Relaxed surfaces of LiSiGa6 (Imm2)

Miller indices refer to the conventional cell with roughly a = 8.2 Å, b = 14.4 Å, c = 11.4 Å. A slab's termination, or an adsorbate's site, needn't be the most stable one. Unless it was free, the lattice is the bulk crystal's, which may come from another functional.

A (011) slab (48 Ga, 8 Li and 8 Si atoms), relaxed in r2SCAN+rVV10 with the first 29 atoms held:
64
Lattice="8.1377 0 0 4.0689 9.1775 0 0 0 30.6947" pbc="T T F"
Ga 8.138 2.072 11.49
Ga 8.138 6.051 12.407
Si 4.069 9.004 12.533
Ga 4.069 1.008 12.683
Ga 6.79 3.943 12.744
Ga 9.485 3.943 12.744
Ga 1.958 0.158 13.917
Ga 6.18 0.158 13.917
Ga 8.138 7.859 13.857
Ga 2.768 2.682 14.218
Ga 5.37 2.682 14.218
Li 8.138 2.416 14.707
Ga 6.79 7.989 15.987
Ga 9.485 7.989 15.987
Ga 1.972 1.317 16.308
Ga 6.166 1.317 16.308
Ga 4.069 2.845 16.388
Ga 4.069 0.443 17.54
Ga 5.37 6.825 17.539
Ga 10.906 6.825 17.539
Si 8.138 1.688 17.727
Ga 4.069 4.671 17.852
Li 8.138 6.405 17.905
Ga 4.069 8.687 18.838
Li 2.448 2.204 19.059
Li 5.689 2.204 19.059
Si 8.138 3.617 19.273
Ga 6.166 5.082 19.326
Ga 10.11 5.082 19.326
Ga 2.845 6.113 6.872
Ga 5.293 6.113 6.872
Ga 6.178 8.325 7.513
Ga 10.097 8.325 7.513
Ga 8.138 0.513 8.032
Ga 6.791 4.912 8.44
Ga 9.485 4.912 8.44
Ga 8.138 2.755 8.759
Li 4.069 4.345 8.781
Si 8.138 8.982 8.762
Ga 4.069 7.371 8.951
Ga 8.138 6.73 9.828
Si 4.069 1.674 10.308
Ga 2.07 3.091 10.315
Ga 6.068 3.091 10.315
Li 5.861 9.123 10.42
Li 10.414 9.123 10.42
Ga 6.033 5.634 10.965
Ga 10.242 5.634 10.965
Si 4.069 6.953 11.327
Si 8.138 9.036 19.922
Ga 6.159 7.66 19.955
Ga 10.117 7.66 19.955
Ga 4.069 4.027 20.474
Ga 8.138 2.423 21.323
Si 4.069 1.709 21.465
Ga 4.069 8.196 21.473
Ga 2.743 5.991 21.755
Ga 5.395 5.991 21.755
Ga 6.824 4.317 22.743
Ga 9.452 4.317 22.743
Ga 2.069 1.925 22.863
Ga 6.069 1.925 22.863
Ga 8.138 0.659 23.274
Li 4.069 3.927 23.346

A (031) slab (72 Ga, 12 Li and 12 Si atoms), relaxed in r2SCAN+rVV10 with the first 41 atoms held:
96
Lattice="8.1377 0 0 4.0689 18.6495 0 0 0 27.9765" pbc="T T F"
Li 6.517 11.303 11.438
Li 9.758 11.303 11.438
Ga 5.416 17.852 11.522
Ga 10.859 17.852 11.522
Ga 8.138 14.047 11.564
Ga 1.301 3.448 11.829
Ga 6.837 3.448 11.829
Ga 4.069 7.272 11.859
Li 4.069 2.979 12.131
Si 4.069 12.439 12.304
Ga 6.837 16.087 12.324
Ga 9.438 16.087 12.324
Li 4.069 15.542 12.444
Ga 2.097 1.247 13.007
Ga 6.041 1.247 13.007
Ga 6.041 13.7 13.054
Ga 10.235 13.7 13.054
Si 8.138 9.802 13.388
Ga 8.138 12.273 13.552
Ga 4.069 18.538 13.668
Ga 8.138 2.548 13.811
Ga 4.069 8.162 13.999
Ga 4.069 10.766 14.088
Si 4.069 0.89 14.429
Ga 8.138 17.095 14.358
Ga 6.18 9.428 14.761
Ga 10.095 9.428 14.761
Ga 6.027 15.674 14.832
Ga 10.249 15.674 14.832
Si 4.069 16.911 15.535
Ga 6.79 13.311 15.551
Ga 9.485 13.311 15.551
Li 1.62 0.703 15.846
Li 6.517 0.703 15.846
Ga 2.721 7.252 15.93
Ga 5.416 7.252 15.93
Ga 8.138 3.447 15.972
Ga 2.768 11.497 16.237
Ga 5.37 11.497 16.237
Ga 8.138 15.322 16.267
Li 8.138 11.029 16.538
Ga 6.91 9.93 7.024
Ga 9.365 9.93 7.024
Ga 4.069 6.001 7.494
Li 8.138 7.368 7.647
Li 1.793 2.189 7.7
Li 6.344 2.189 7.7
Si 8.138 4.267 7.737
Ga 2.702 8.126 7.838
Ga 5.436 8.126 7.838
Ga 6.041 11.655 8.583
Ga 10.234 11.655 8.583
Ga 1.85 5.521 8.686
Ga 6.288 5.521 8.686
Si 4.069 1.66 8.965
Ga 4.069 4.065 9.161
Ga 4.069 18.57 9.231
Ga 8.138 10.106 9.435
Ga 8.138 12.745 9.528
Ga 8.138 2.745 9.717
Ga 4.069 9.069 9.942
Si 4.069 11.542 10.026
Ga 2.12 1.327 10.369
Ga 6.018 1.327 10.369
Ga 1.928 7.586 10.377
Ga 6.209 7.586 10.377
Ga 2.737 5.255 11.149
Ga 5.401 5.255 11.149
Si 8.138 8.633 11.335
Si 4.069 2.211 16.446
Ga 1.277 5.517 16.798
Ga 6.861 5.517 16.798
Li 4.069 5.083 17.102
Ga 6.299 9.198 17.438
Ga 9.976 9.198 17.438
Ga 2.078 3.137 17.48
Ga 6.06 3.137 17.48
Si 4.069 17.815 17.746
Ga 8.138 16.962 17.939
Ga 8.138 1.645 18.007
Ga 4.069 10.319 18.06
Ga 4.069 7.81 18.206
Ga 4.069 0.805 18.388
Ga 8.138 6.773 18.779
Si 8.138 9.175 18.999
Ga 6.07 17.857 19.05
Ga 10.206 17.857 19.05
Ga 2.26 5.118 19.264
Ga 5.878 5.118 19.264
Ga 1.404 2.68 20.06
Ga 6.734 2.68 20.06
Si 4.069 6.386 20.158
Ga 8.138 4.811 20.369
Li 8.138 0.283 20.709
Ga 2.852 0.812 20.782
Ga 5.286 0.812 20.782
